Relaxed structures from a DFT study of an adlayer of SiF on Si-terminated HfSi(210) (axes b < c < a)

They can include metastable forms and reference structures, such as a clean host or a free molecule. Learned potentials proposed many of the starting structures, and made any amorphous part.

A slab (FHf24Si25), relaxed in rev-vdW-DF2 with the first 20 atoms held:
50
Lattice="11.48 0 0 -4.7718 9.3161 0 0 0 22.5" pbc="T T F"
Si 0.788 1.233 6
Si 4.815 4.577 6
Si -1.598 5.891 6
Si 2.429 9.235 6
Hf 9.566 1.217 6.156
Hf 3.223 2.393 6.156
Hf 7.18 5.875 6.156
Hf 0.837 7.051 6.156
Hf 6.514 2.595 6.669
Hf 0.172 3.771 6.669
Hf 4.129 7.253 6.669
Hf -2.214 8.428 6.669
Si 4.923 0.411 6.825
Si 8.95 3.754 6.825
Si 2.537 5.069 6.825
Si 6.564 8.412 6.825
Si 2.329 3.303 8.543
Si 7.395 4.618 8.543
Si -0.057 7.961 8.543
Si 5.009 9.276 8.543
Hf 4.692 4.614 8.749
Hf 0.737 1.107 8.763
Hf -1.637 5.762 8.762
Hf 2.303 9.271 8.756
Hf 4.024 1.35 9.226
Hf 9.184 2.49 9.248
Hf 6.788 7.144 9.242
Hf 1.64 5.994 9.254
Si -2.304 8.416 9.343
Si 6.457 2.524 9.358
Si 0.081 3.759 9.386
Si 4.06 7.185 9.352
Hf 2.264 3.295 11.168
Hf 7.385 4.525 11.185
Hf -0.161 7.995 11.204
Hf 4.993 9.189 11.184
Si 4.964 3.32 11.347
Si -2.546 6.735 11.288
Si 2.573 7.971 11.345
Si -0.146 2.08 11.356
Hf 1.601 0.099 11.623
Hf 6.744 1.231 11.63
Hf 4.424 5.905 11.609
Hf -0.788 4.77 11.771
Si 3.997 1.201 12.046
Si 9.033 2.531 12.056
Si 1.767 5.769 12.099
Si 6.687 7.214 12.067
Si 0.233 6.797 13.642
F -0.749 5.239 13.866

A slab (FHf24Si25), relaxed in rev-vdW-DF2 with the first 20 atoms held:
50
Lattice="11.48 0 0 -4.7718 9.3161 0 0 0 22.5" pbc="T T F"
Si 0.788 1.233 6
Si 4.815 4.577 6
Si -1.598 5.891 6
Si 2.429 9.235 6
Hf 9.566 1.217 6.156
Hf 3.223 2.393 6.156
Hf 7.18 5.875 6.156
Hf 0.837 7.051 6.156
Hf 6.514 2.595 6.669
Hf 0.172 3.771 6.669
Hf 4.129 7.253 6.669
Hf -2.214 8.428 6.669
Si 4.923 0.411 6.825
Si 8.95 3.754 6.825
Si 2.537 5.069 6.825
Si 6.564 8.412 6.825
Si 2.329 3.303 8.543
Si 7.395 4.618 8.543
Si -0.057 7.961 8.543
Si 5.009 9.276 8.543
Hf 2.303 9.307 8.714
Hf 0.726 1.11 8.769
Hf 4.69 4.6 8.754
Hf -1.65 5.766 8.764
Hf 4.028 1.338 9.244
Hf 1.645 5.97 9.227
Hf 6.811 7.131 9.226
Hf 9.183 2.491 9.253
Si 4.088 7.165 9.338
Si -2.318 8.421 9.345
Si 6.457 2.526 9.393
Si 0.074 3.754 9.36
Si 2.434 7.953 10.999
Hf 2.235 3.345 11.191
Hf 7.373 4.535 11.192
Hf -0.202 8 11.184
Hf 4.916 9.17 11.242
Si -2.536 6.728 11.35
Si -0.161 2.069 11.372
Si 4.945 3.325 11.374
Hf 1.593 0.079 11.638
Hf -0.801 4.742 11.636
Hf 6.768 1.18 11.67
Hf 4.329 5.941 11.693
Si 9.033 2.586 12.044
Si 6.686 7.19 12.033
Si 3.992 1.196 12.073
Si 1.602 5.872 12.095
Si 3.374 8.006 13.169
F 2.482 8.266 14.512

A slab (FHf24Si25), relaxed in rev-vdW-DF2 with the first 20 atoms held:
50
Lattice="11.48 0 0 -4.7718 9.3161 0 0 0 22.5" pbc="T T F"
Si 0.788 1.233 6
Si 4.815 4.577 6
Si -1.598 5.891 6
Si 2.429 9.235 6
Hf 9.566 1.217 6.156
Hf 3.223 2.393 6.156
Hf 7.18 5.875 6.156
Hf 0.837 7.051 6.156
Hf 6.514 2.595 6.669
Hf 0.172 3.771 6.669
Hf 4.129 7.253 6.669
Hf -2.214 8.428 6.669
Si 4.923 0.411 6.825
Si 8.95 3.754 6.825
Si 2.537 5.069 6.825
Si 6.564 8.412 6.825
Si 2.329 3.303 8.543
Si 7.395 4.618 8.543
Si -0.057 7.961 8.543
Si 5.009 9.276 8.543
Hf 2.297 9.268 8.746
Hf 0.745 1.101 8.756
Hf 4.687 4.615 8.756
Hf -1.647 5.768 8.765
Hf 4.022 1.337 9.245
Hf 9.179 2.486 9.237
Hf 1.642 5.995 9.247
Si 6.455 2.521 9.345
Si 0.08 3.761 9.347
Hf 6.798 7.148 9.251
Si 4.069 7.18 9.358
Si -2.299 8.42 9.386
Hf 2.254 3.351 11.181
Hf 7.402 4.499 11.17
Hf -0.128 8 11.187
Hf 5.005 9.194 11.202
Si -0.146 2.107 11.284
Si -2.494 6.734 11.338
Si 2.571 7.983 11.335
Si 4.967 3.328 11.352
Hf 6.754 1.248 11.621
Hf -0.786 4.745 11.629
Hf 4.336 5.894 11.629
Hf 1.574 0.098 11.774
Si 4.02 1.206 12.049
Si 9.05 2.556 12.044
Si 1.606 5.854 12.071
Si 6.697 7.044 12.073
Si 6.136 8.742 13.617
F 1.125 0.131 13.88

A slab (FHf24Si25), relaxed in rev-vdW-DF2 with the first 20 atoms held:
50
Lattice="11.48 0 0 -4.7718 9.3161 0 0 0 22.5" pbc="T T F"
Si 0.788 1.233 6
Si 4.815 4.577 6
Si -1.598 5.891 6
Si 2.429 9.235 6
Hf 9.566 1.217 6.156
Hf 3.223 2.393 6.156
Hf 7.18 5.875 6.156
Hf 0.837 7.051 6.156
Hf 6.514 2.595 6.669
Hf 0.172 3.771 6.669
Hf 4.129 7.253 6.669
Hf -2.214 8.428 6.669
Si 4.923 0.411 6.825
Si 8.95 3.754 6.825
Si 2.537 5.069 6.825
Si 6.564 8.412 6.825
Si 2.329 3.303 8.543
Si 7.395 4.618 8.543
Si -0.057 7.961 8.543
Si 5.009 9.276 8.543
Hf 4.686 4.613 8.748
Hf 2.3 9.271 8.739
Hf 0.736 1.106 8.763
Hf -1.652 5.763 8.756
Hf 9.182 2.489 9.244
Hf 1.645 5.991 9.231
Hf 4.038 1.334 9.266
Si 0.079 3.759 9.349
Hf 6.792 7.143 9.258
Si 6.456 2.527 9.378
Si 4.064 7.181 9.357
Si -2.315 8.418 9.351
Hf 2.239 3.357 11.18
Hf 7.374 4.536 11.189
Hf -0.167 7.974 11.178
Hf 4.997 9.181 11.193
Si -0.14 2.077 11.345
Si 4.962 3.339 11.321
Si 2.584 7.963 11.276
Si -2.545 6.726 11.353
Hf 1.581 0.068 11.645
Hf -0.785 4.75 11.627
Hf 4.351 5.892 11.626
Hf 6.761 1.247 11.704
Si 3.931 1.243 12.056
Si 9.062 2.552 12.062
Si 1.617 5.846 12.051
Si 6.645 7.19 12.074
Si 5.439 0.004 13.508
F 0.046 8.97 14.966

A slab (FHf24Si25), relaxed in rev-vdW-DF2 with the first 20 atoms held:
50
Lattice="11.48 0 0 -4.7718 9.3161 0 0 0 22.5" pbc="T T F"
Si 0.788 1.233 6
Si 4.815 4.577 6
Si -1.598 5.891 6
Si 2.429 9.235 6
Hf 9.566 1.217 6.156
Hf 3.223 2.393 6.156
Hf 7.18 5.875 6.156
Hf 0.837 7.051 6.156
Hf 6.514 2.595 6.669
Hf 0.172 3.771 6.669
Hf 4.129 7.253 6.669
Hf -2.214 8.428 6.669
Si 4.923 0.411 6.825
Si 8.95 3.754 6.825
Si 2.537 5.069 6.825
Si 6.564 8.412 6.825
Si 2.329 3.303 8.543
Si 7.395 4.618 8.543
Si -0.057 7.961 8.543
Si 5.009 9.276 8.543
Hf 7.078 -0.001 8.69
Hf 4.697 4.581 8.732
Hf 0.734 1.111 8.761
Hf -1.643 5.77 8.759
Hf 4.034 1.348 9.235
Hf 9.178 2.485 9.249
Hf 1.642 5.962 9.217
Hf 6.817 7.14 9.248
Si -2.311 8.432 9.343
Si 6.464 2.527 9.404
Si 0.066 3.751 9.353
Si 4.123 7.122 9.394
Si 2.487 7.954 10.897
Hf 2.223 3.361 11.187
Hf 7.395 4.539 11.193
Hf -0.154 8.028 11.209
Hf 4.918 9.159 11.246
Si 4.953 3.327 11.321
Si -2.522 6.752 11.333
Si -0.174 2.067 11.352
Hf 1.593 0.1 11.624
Hf -0.813 4.736 11.625
Hf 6.736 1.144 11.686
Si 9.017 2.551 12.049
Si 6.697 7.225 12.024
Si 3.967 1.237 12.057
Si 1.548 5.909 12.09
Hf 4.327 5.911 12.086
Si 2.799 8.163 13.161
F 4.588 5.358 13.903

A slab (F2Hf24Si26), relaxed in rev-vdW-DF2 with the first 20 atoms held:
52
Lattice="11.48 0 0 -4.7718 9.3161 0 0 0 22.5" pbc="T T F"
Si 0.788 1.233 6
Si 4.815 4.577 6
Si -1.598 5.891 6
Si 2.429 9.235 6
Hf 9.566 1.217 6.156
Hf 3.223 2.393 6.156
Hf 7.18 5.875 6.156
Hf 0.837 7.051 6.156
Hf 6.514 2.595 6.669
Hf 0.172 3.771 6.669
Hf 4.129 7.253 6.669
Hf -2.214 8.428 6.669
Si 4.923 0.411 6.825
Si 8.95 3.754 6.825
Si 2.537 5.069 6.825
Si 6.564 8.412 6.825
Si 2.329 3.303 8.543
Si 7.395 4.618 8.543
Si -0.057 7.961 8.543
Si 5.009 9.276 8.543
Hf 4.682 4.606 8.747
Hf -1.617 5.744 8.717
Hf 0.725 1.121 8.774
Hf 2.299 9.258 8.758
Hf 4.036 1.361 9.236
Hf 9.188 2.482 9.238
Hf 1.647 5.99 9.239
Hf 6.773 7.154 9.244
Si 6.458 2.51 9.343
Si -2.317 8.469 9.322
Si 0.085 3.773 9.428
Si 4.059 7.176 9.363
Si -2.588 6.747 10.972
Hf 2.265 3.316 11.198
Hf 7.382 4.505 11.2
Hf -0.172 7.979 11.196
Hf 4.982 9.177 11.206
Si 4.963 3.324 11.33
Si -0.132 2.071 11.394
Si 2.553 7.968 11.358
Hf 6.752 1.247 11.624
Hf 4.32 5.879 11.622
Hf 1.64 0.013 11.708
Hf -0.888 4.837 11.757
Si 9.059 2.507 12.047
Si 1.634 5.804 12.024
Si 4.017 1.233 12.054
Si 6.619 7.206 12.064
Si 8.27 5.92 13.414
Si -1.408 7.386 13.422
F 7.686 5.424 14.849
F -0.896 7.695 14.941

A slab (F2Hf24Si26), relaxed in rev-vdW-DF2 with the first 20 atoms held:
52
Lattice="11.48 0 0 -4.7718 9.3161 0 0 0 22.5" pbc="T T F"
Si 0.788 1.233 6
Si 4.815 4.577 6
Si -1.598 5.891 6
Si 2.429 9.235 6
Hf 9.566 1.217 6.156
Hf 3.223 2.393 6.156
Hf 7.18 5.875 6.156
Hf 0.837 7.051 6.156
Hf 6.514 2.595 6.669
Hf 0.172 3.771 6.669
Hf 4.129 7.253 6.669
Hf -2.214 8.428 6.669
Si 4.923 0.411 6.825
Si 8.95 3.754 6.825
Si 2.537 5.069 6.825
Si 6.564 8.412 6.825
Si 2.329 3.303 8.543
Si 7.395 4.618 8.543
Si -0.057 7.961 8.543
Si 5.009 9.276 8.543
Hf 2.302 9.273 8.747
Hf 0.744 1.108 8.752
Hf 4.684 4.619 8.76
Hf -1.645 5.764 8.761
Hf 4.02 1.343 9.159
Hf 9.175 2.481 9.245
Hf 1.641 6.005 9.235
Hf 6.791 7.145 9.246
Si 6.456 2.525 9.378
Si 0.08 3.758 9.351
Si 4.064 7.186 9.355
Si -2.313 8.41 9.376
Hf 2.241 3.357 11.239
Hf 7.396 4.535 11.186
Hf -0.137 7.98 11.235
Hf 4.998 9.187 11.185
Si -0.149 2.085 11.3
Si 4.995 3.373 11.314
Si 2.582 7.973 11.305
Si -2.533 6.736 11.358
Hf -0.785 4.749 11.632
Hf 4.345 5.907 11.631
Hf 1.552 0.077 11.76
Si 3.99 1.227 11.752
Hf 6.775 1.238 11.753
Si 9.079 2.558 12.061
Si 1.611 5.862 12.058
Si 6.644 7.172 12.055
Si 4.724 0.091 13.668
F 1.715 0.516 13.848
Si 2.914 1.952 13.769
F 6.314 0.997 13.872

A slab (F2Hf24Si26), relaxed in rev-vdW-DF2 with the first 20 atoms held:
52
Lattice="11.48 0 0 -4.7718 9.3161 0 0 0 22.5" pbc="T T F"
Si 0.788 1.233 6
Si 4.815 4.577 6
Si -1.598 5.891 6
Si 2.429 9.235 6
Hf 9.566 1.217 6.156
Hf 3.223 2.393 6.156
Hf 7.18 5.875 6.156
Hf 0.837 7.051 6.156
Hf 6.514 2.595 6.669
Hf 0.172 3.771 6.669
Hf 4.129 7.253 6.669
Hf -2.214 8.428 6.669
Si 4.923 0.411 6.825
Si 8.95 3.754 6.825
Si 2.537 5.069 6.825
Si 6.564 8.412 6.825
Si 2.329 3.303 8.543
Si 7.395 4.618 8.543
Si -0.057 7.961 8.543
Si 5.009 9.276 8.543
Hf -1.634 5.759 8.742
Hf 0.744 1.101 8.758
Hf 4.691 4.619 8.754
Hf 2.304 9.272 8.754
Hf 4.021 1.34 9.24
Hf 9.177 2.481 9.241
Hf 6.792 7.145 9.233
Hf 1.638 5.992 9.255
Si 6.449 2.525 9.355
Si 0.084 3.753 9.371
Si 4.064 7.183 9.362
Si -2.303 8.409 9.366
Hf 2.258 3.331 11.195
Hf 7.4 4.53 11.183
Hf -0.1 8.013 11.19
Hf 5.002 9.179 11.189
Si -2.515 6.728 11.269
Si -0.14 2.078 11.352
Si 4.984 3.354 11.357
Si 2.597 7.987 11.36
Hf 6.757 1.253 11.626
Hf 4.39 5.917 11.637
Hf 1.606 0.09 11.688
Hf -0.784 4.748 11.716
Si 4.009 1.227 12.013
Si 1.66 5.832 12.048
Si 9.058 2.527 12.057
Si 6.695 7.188 12.053
Si -0.389 6.525 13.638
Si -1.535 8.659 13.641
F 0.589 6.613 14.946
F 3.808 0.085 14.981

A slab (F2Hf24Si26), relaxed in rev-vdW-DF2 with the first 20 atoms held:
52
Lattice="11.48 0 0 -4.7718 9.3161 0 0 0 22.5" pbc="T T F"
Si 0.788 1.233 6
Si 4.815 4.577 6
Si -1.598 5.891 6
Si 2.429 9.235 6
Hf 9.566 1.217 6.156
Hf 3.223 2.393 6.156
Hf 7.18 5.875 6.156
Hf 0.837 7.051 6.156
Hf 6.514 2.595 6.669
Hf 0.172 3.771 6.669
Hf 4.129 7.253 6.669
Hf -2.214 8.428 6.669
Si 4.923 0.411 6.825
Si 8.95 3.754 6.825
Si 2.537 5.069 6.825
Si 6.564 8.412 6.825
Si 2.329 3.303 8.543
Si 7.395 4.618 8.543
Si -0.057 7.961 8.543
Si 5.009 9.276 8.543
Hf 4.689 4.619 8.747
Hf 0.743 1.104 8.756
Hf -1.646 5.765 8.753
Hf 2.301 9.273 8.756
Hf 4.032 1.336 9.231
Hf 9.174 2.481 9.245
Hf 1.639 5.996 9.22
Hf 6.787 7.139 9.245
Si -2.31 8.412 9.347
Si 6.452 2.526 9.351
Si 0.075 3.752 9.373
Si 4.071 7.18 9.393
Hf 2.25 3.332 11.223
Hf 7.387 4.533 11.185
Hf -0.153 8.026 11.181
Hf 5.01 9.201 11.189
Si 4.973 3.314 11.287
Si -2.532 6.746 11.335
Si 2.607 8.038 11.334
Si -0.145 2.079 11.351
Hf 1.607 0.092 11.631
Hf 6.743 1.258 11.628
Hf -0.818 4.751 11.698
Hf 4.382 5.89 11.78
Si 1.591 5.933 11.879
Si 4.01 1.194 12.046
Si 9.045 2.53 12.07
Si 6.684 7.221 12.061
Si 2.403 4.529 13.64
F 3.979 5.487 13.884
Si 0.343 5.678 13.941
F 0.227 6.945 14.959

A slab (F4Hf24Si28), relaxed in rev-vdW-DF2 with the first 20 atoms held:
56
Lattice="11.48 0 0 -4.7718 9.3161 0 0 0 22.5" pbc="T T F"
Si 0.788 1.233 6
Si 4.815 4.577 6
Si -1.598 5.891 6
Si 2.429 9.235 6
Hf 9.566 1.217 6.156
Hf 3.223 2.393 6.156
Hf 7.18 5.875 6.156
Hf 0.837 7.051 6.156
Hf 6.514 2.595 6.669
Hf 0.172 3.771 6.669
Hf 4.129 7.253 6.669
Hf -2.214 8.428 6.669
Si 4.923 0.411 6.825
Si 8.95 3.754 6.825
Si 2.537 5.069 6.825
Si 6.564 8.412 6.825
Si 2.329 3.303 8.543
Si 7.395 4.618 8.543
Si -0.057 7.961 8.543
Si 5.009 9.276 8.543
Hf 0.73 1.107 8.732
Hf -1.633 5.747 8.729
Hf 4.674 4.624 8.761
Hf 2.293 9.272 8.762
Hf 9.166 2.479 9.232
Hf 4.022 1.339 9.252
Si 0.08 3.735 9.336
Hf 1.635 5.991 9.261
Hf 6.788 7.157 9.253
Si -2.316 8.439 9.331
Si 6.441 2.534 9.354
Si 4.048 7.191 9.368
Si -2.539 6.75 11.106
Hf 2.233 3.318 11.189
Hf -0.16 7.996 11.23
Hf 4.929 9.222 11.173
Si -0.155 2.073 11.324
Hf 7.392 4.523 11.256
Si 4.969 3.382 11.37
Si 2.544 7.988 11.359
Hf 6.726 1.272 11.634
Hf -0.817 4.742 11.621
Hf 1.565 0.06 11.654
Hf 4.301 5.909 11.651
Si 3.965 1.264 11.986
Si 9.044 2.491 12.025
Si 6.537 7.261 12.034
Si 1.623 5.793 12.06
Si -2.665 5.254 13.594
Si -0.458 6.506 13.556
Si -1.358 8.798 13.577
Si -3.395 7.518 13.86
F 3.868 0.132 14.991
F 8.776 4.492 15.031
F 0.233 6.404 15.017
F 7.342 7.88 15.25

A slab (F4Hf24Si28), relaxed in rev-vdW-DF2 with the first 20 atoms held:
56
Lattice="11.48 0 0 -4.7718 9.3161 0 0 0 22.5" pbc="T T F"
Si 0.788 1.233 6
Si 4.815 4.577 6
Si -1.598 5.891 6
Si 2.429 9.235 6
Hf 9.566 1.217 6.156
Hf 3.223 2.393 6.156
Hf 7.18 5.875 6.156
Hf 0.837 7.051 6.156
Hf 6.514 2.595 6.669
Hf 0.172 3.771 6.669
Hf 4.129 7.253 6.669
Hf -2.214 8.428 6.669
Si 4.923 0.411 6.825
Si 8.95 3.754 6.825
Si 2.537 5.069 6.825
Si 6.564 8.412 6.825
Si 2.329 3.303 8.543
Si 7.395 4.618 8.543
Si -0.057 7.961 8.543
Si 5.009 9.276 8.543
Hf 0.742 1.101 8.746
Hf 4.691 4.656 8.702
Hf -1.645 5.766 8.747
Hf 2.308 9.25 8.768
Hf 4.014 1.316 9.25
Hf 9.2 2.473 9.235
Hf 1.643 6 9.246
Hf 6.792 7.15 9.228
Si 6.486 2.482 9.321
Si 0.069 3.77 9.358
Si 4.082 7.177 9.437
Si -2.31 8.408 9.369
Si 4.953 3.295 10.959
Hf 2.244 3.356 11.211
Hf 7.374 4.521 11.194
Hf -0.101 8.024 11.205
Hf 4.998 9.209 11.206
Si -0.133 2.092 11.327
Si -2.528 6.731 11.267
Si 2.606 8.001 11.4
Hf 1.563 0.074 11.669
Hf 6.717 1.333 11.711
Hf -0.78 4.754 11.708
Hf 4.411 5.781 11.762
Si 3.986 1.215 12.037
Si 1.626 5.874 12.026
Si 6.669 7.23 12.024
Si 9.105 2.525 12.063
Si 3.901 3.278 13.431
Si 6.153 3.84 13.414
Si -1.612 8.587 13.649
Si -0.457 6.49 13.67
F 3.155 3.165 14.858
F 6.716 4.12 14.913
F 3.701 0.08 14.96
F 0.533 6.582 14.962

A slab (F4Hf24Si28), relaxed in rev-vdW-DF2 with the first 20 atoms held:
56
Lattice="11.48 0 0 -4.7718 9.3161 0 0 0 22.5" pbc="T T F"
Si 0.788 1.233 6
Si 4.815 4.577 6
Si -1.598 5.891 6
Si 2.429 9.235 6
Hf 9.566 1.217 6.156
Hf 3.223 2.393 6.156
Hf 7.18 5.875 6.156
Hf 0.837 7.051 6.156
Hf 6.514 2.595 6.669
Hf 0.172 3.771 6.669
Hf 4.129 7.253 6.669
Hf -2.214 8.428 6.669
Si 4.923 0.411 6.825
Si 8.95 3.754 6.825
Si 2.537 5.069 6.825
Si 6.564 8.412 6.825
Si 2.329 3.303 8.543
Si 7.395 4.618 8.543
Si -0.057 7.961 8.543
Si 5.009 9.276 8.543
Hf 0.729 1.107 8.746
Hf 4.687 4.622 8.719
Hf -1.657 5.765 8.746
Hf 2.301 9.28 8.719
Hf 4.025 1.323 9.243
Hf 9.201 2.485 9.234
Hf 1.639 5.981 9.243
Hf 6.815 7.143 9.234
Si 0.066 3.769 9.341
Si -2.32 8.427 9.341
Si 6.495 2.481 9.376
Si 4.109 7.139 9.376
Si 4.936 3.279 11.014
Si 2.55 7.937 11.013
Hf 2.225 3.368 11.211
Hf 7.331 4.509 11.248
Hf -0.161 8.026 11.211
Hf 4.945 9.167 11.248
Si -0.159 2.071 11.317
Si -2.545 6.729 11.317
Hf 1.557 0.049 11.626
Hf -0.829 4.707 11.626
Hf 6.723 1.173 11.766
Hf 4.337 5.831 11.766
Si 9.069 2.556 12.033
Si 6.684 7.214 12.033
Si 3.936 1.206 12.084
Si 1.55 5.864 12.084
Si 3.878 3.28 13.459
Si 6.135 3.879 13.497
Si 1.493 7.937 13.459
Si 3.75 8.536 13.497
F 3.107 3.145 14.88
F 0.722 7.803 14.879
F 6.642 4.08 15.028
F 4.257 8.736 15.028

A slab (F6Hf24Si30), relaxed in rev-vdW-DF2 with the first 20 atoms held:
60
Lattice="11.48 0 0 -4.7718 9.3161 0 0 0 22.5" pbc="T T F"
Si 0.788 1.233 6
Si 4.815 4.577 6
Si -1.598 5.891 6
Si 2.429 9.235 6
Hf 9.566 1.217 6.156
Hf 3.223 2.393 6.156
Hf 7.18 5.875 6.156
Hf 0.837 7.051 6.156
Hf 6.514 2.595 6.669
Hf 0.172 3.771 6.669
Hf 4.129 7.253 6.669
Hf -2.214 8.428 6.669
Si 4.923 0.411 6.825
Si 8.95 3.754 6.825
Si 2.537 5.069 6.825
Si 6.564 8.412 6.825
Si 2.329 3.303 8.543
Si 7.395 4.618 8.543
Si -0.057 7.961 8.543
Si 5.009 9.276 8.543
Hf 4.679 4.636 8.687
Hf 2.297 9.259 8.724
Hf 0.736 1.101 8.755
Hf -1.647 5.754 8.763
Hf 4.009 1.316 9.229
Si 6.47 2.497 9.293
Hf 9.185 2.465 9.274
Hf 1.651 5.985 9.261
Hf 6.78 7.15 9.26
Si 0.066 3.755 9.357
Si 4.083 7.153 9.385
Si -2.312 8.401 9.359
Si 4.936 3.289 10.963
Si 2.576 7.972 11.128
Hf 2.228 3.302 11.171
Hf 7.33 4.511 11.218
Hf 4.981 9.182 11.236
Si -0.15 2.062 11.333
Hf -0.141 8.037 11.271
Si -2.488 6.713 11.361
Hf 1.549 0.031 11.627
Hf 6.678 1.266 11.653
Hf -0.826 4.686 11.665
Hf 4.315 5.777 11.756
Si 3.912 1.209 12.035
Si 6.678 7.157 11.981
Si 9.043 2.563 12.08
Si 1.56 5.755 12.075
Si 3.945 3.212 13.441
Si 6.209 3.81 13.475
Si 8.357 0.525 13.556
Si 4.932 7.745 13.576
Si 1.269 8.719 13.598
Si 2.694 6.825 13.901
F 3.128 3.046 14.827
F 6.739 3.932 15.001
F 5.664 7.753 15.017
F 0.649 9.176 15.03
F 8.647 1.027 15.062
F 2.572 6.055 15.312

A slab (F6Hf24Si30), relaxed in rev-vdW-DF2 with the first 20 atoms held:
60
Lattice="11.48 0 0 -4.7718 9.3161 0 0 0 22.5" pbc="T T F"
Si 0.788 1.233 6
Si 4.815 4.577 6
Si -1.598 5.891 6
Si 2.429 9.235 6
Hf 9.566 1.217 6.156
Hf 3.223 2.393 6.156
Hf 7.18 5.875 6.156
Hf 0.837 7.051 6.156
Hf 6.514 2.595 6.669
Hf 0.172 3.771 6.669
Hf 4.129 7.253 6.669
Hf -2.214 8.428 6.669
Si 4.923 0.411 6.825
Si 8.95 3.754 6.825
Si 2.537 5.069 6.825
Si 6.564 8.412 6.825
Si 2.329 3.303 8.543
Si 7.395 4.618 8.543
Si -0.057 7.961 8.543
Si 5.009 9.276 8.543
Hf 4.686 4.636 8.72
Hf -1.633 5.753 8.739
Hf 2.295 9.263 8.727
Hf 0.749 1.092 8.758
Hf 1.625 5.986 9.244
Hf 4.021 1.325 9.287
Si 6.456 2.499 9.336
Hf 9.171 2.479 9.25
Hf 6.778 7.141 9.251
Si 4.045 7.193 9.342
Si 0.081 3.742 9.365
Si -2.312 8.39 9.36
Si 4.994 3.329 11.108
Hf 7.395 4.532 11.214
Si -2.524 6.717 11.236
Hf -0.121 7.96 11.182
Hf 4.982 9.19 11.192
Hf 2.274 3.37 11.264
Si 2.581 7.994 11.331
Si -0.084 2.079 11.356
Hf 4.357 5.887 11.628
Hf 1.577 0.053 11.663
Hf 6.702 1.251 11.678
Hf -0.784 4.733 11.696
Si 9.094 2.472 11.972
Si 1.595 5.884 12.003
Si 6.646 7.24 12.048
Si 3.972 1.115 12.09
Si 7.419 3.134 13.568
Si 3.769 4.1 13.616
Si 6.051 5.194 13.556
Si -0.441 6.429 13.676
Si -1.774 8.414 13.652
Si 5.2 2.224 13.897
F 8.18 3.115 14.992
F 3.091 4.483 15.034
F 6.392 5.803 15.013
F 0.525 6.563 14.977
F -1.532 9.113 15.097
F 5.228 1.542 15.351

A slab (F6Hf24Si30), relaxed in rev-vdW-DF2 with the first 20 atoms held:
60
Lattice="11.48 0 0 -4.7718 9.3161 0 0 0 22.5" pbc="T T F"
Si 0.788 1.233 6
Si 4.815 4.577 6
Si -1.598 5.891 6
Si 2.429 9.235 6
Hf 9.566 1.217 6.156
Hf 3.223 2.393 6.156
Hf 7.18 5.875 6.156
Hf 0.837 7.051 6.156
Hf 6.514 2.595 6.669
Hf 0.172 3.771 6.669
Hf 4.129 7.253 6.669
Hf -2.214 8.428 6.669
Si 4.923 0.411 6.825
Si 8.95 3.754 6.825
Si 2.537 5.069 6.825
Si 6.564 8.412 6.825
Si 2.329 3.303 8.543
Si 7.395 4.618 8.543
Si -0.057 7.961 8.543
Si 5.009 9.276 8.543
Hf 4.691 4.649 8.703
Hf 2.301 9.257 8.737
Hf 0.729 1.106 8.755
Hf -1.639 5.758 8.762
Hf 4.009 1.327 9.215
Hf 1.65 6 9.229
Hf 6.794 7.148 9.249
Si 6.482 2.483 9.326
Hf 9.192 2.47 9.26
Si -2.312 8.405 9.342
Si 0.068 3.768 9.4
Si 4.083 7.175 9.404
Si 4.948 3.277 10.976
Hf 2.257 3.285 11.178
Hf 7.347 4.511 11.217
Hf -0.16 7.994 11.2
Si 2.553 8.025 11.242
Si -0.124 2.09 11.332
Si -2.517 6.707 11.272
Hf 5.01 9.184 11.264
Hf 1.555 0.038 11.613
Hf 6.668 1.293 11.75
Hf 4.422 5.802 11.741
Hf -0.757 4.756 11.851
Si 3.95 1.145 12.021
Si 9.096 2.568 12.039
Si 1.721 5.793 11.964
Si 6.723 7.187 12.022
Si 3.963 3.129 13.447
Si 6.19 3.813 13.471
Si 4.63 7.816 13.638
Si 8.357 0.698 13.667
Si 0.305 7.021 13.658
F -0.568 5.417 13.93
Si 2.628 6.613 14.091
F 3.244 2.791 14.857
F 6.733 4.015 14.986
F 5.523 7.701 14.987
F 8.904 1.268 15.082
F 2.867 5.577 15.309

A slab (F8Hf24Si32), relaxed in rev-vdW-DF2 with the first 20 atoms held:
64
Lattice="11.48 0 0 -4.7718 9.3161 0 0 0 22.5" pbc="T T F"
Si 0.788 1.233 6
Si 4.815 4.577 6
Si -1.598 5.891 6
Si 2.429 9.235 6
Hf 9.566 1.217 6.156
Hf 3.223 2.393 6.156
Hf 7.18 5.875 6.156
Hf 0.837 7.051 6.156
Hf 6.514 2.595 6.669
Hf 0.172 3.771 6.669
Hf 4.129 7.253 6.669
Hf -2.214 8.428 6.669
Si 4.923 0.411 6.825
Si 8.95 3.754 6.825
Si 2.537 5.069 6.825
Si 6.564 8.412 6.825
Si 2.329 3.303 8.543
Si 7.395 4.618 8.543
Si -0.057 7.961 8.543
Si 5.009 9.276 8.543
Hf 4.68 4.6 8.742
Hf -1.635 5.762 8.746
Hf 2.296 9.286 8.7
Hf 0.752 1.103 8.765
Hf 4.029 1.34 9.231
Hf 9.165 2.488 9.246
Hf 1.643 5.997 9.157
Hf 6.806 7.122 9.264
Si 4.112 7.152 9.348
Si -2.317 8.418 9.348
Si 6.455 2.512 9.381
Si 0.071 3.745 9.372
Si 2.55 7.984 11.012
Si 4.988 3.316 11.198
Hf 7.417 4.539 11.212
Hf 4.965 9.193 11.237
Si -0.113 2.042 11.331
Hf 2.238 3.364 11.261
Si -2.535 6.756 11.261
Hf -0.186 8.014 11.286
Hf 1.639 0.1 11.647
Hf -0.762 4.781 11.657
Hf 6.769 1.183 11.752
Si 1.655 5.945 11.78
Hf 4.341 5.986 11.861
Si 3.984 1.271 12.043
Si 9.114 2.571 11.987
Si 6.746 7.273 12.095
Si 3.61 8.622 13.482
Si 7.239 2.979 13.631
Si 3.319 4.257 13.643
Si 6.245 5.297 13.579
Si 0.88 4.113 13.684
Si 0.013 6.519 13.678
Si 1.096 8.745 13.653
Si 2.482 6.466 14.186
F 0.486 3.172 14.932
F 3.945 3.393 14.861
F 4.125 9.119 14.937
F -0.89 6.642 15.018
F 7.985 3.061 15.058
F 6.543 5.802 15.082
F 0.659 9.298 15.101
F 2.68 6.593 15.789
